Relaxed structures: GaSe on BiClTe

In the stack, the two sheets are strained by up to about 3% to share a cell.

The stack (Bi3Cl3Ga8Se8Te3), relaxed in r2SCAN+rVV10:
25
Lattice="7.4301 0 0 -3.7151 6.4347 0 0 0 25.8344" pbc="T T F"
Cl -1.234 2.145 7.021
Cl 2.474 4.294 7.021
Cl -1.241 6.431 7.021
Bi 0 0 8.624
Bi 3.714 2.145 8.623
Bi -0.001 4.291 8.624
Te 4.947 0.006 10.375
Te 1.248 2.143 10.369
Te 4.949 4.285 10.378
Se 0.302 2.317 14.07
Se 4.024 2.314 14.05
Se -1.543 5.538 14.057
Se 2.173 5.527 14.062
Ga 0.312 0.169 15.24
Ga 4.027 0.172 15.237
Ga -1.55 3.389 15.239
Ga 2.171 3.387 15.239
Ga 0.311 0.169 17.668
Ga 4.026 0.17 17.667
Ga -1.549 3.388 17.667
Ga 2.168 3.386 17.667
Se 0.308 2.315 18.846
Se 4.024 2.314 18.847
Se -1.548 5.532 18.847
Se 2.167 5.532 18.847
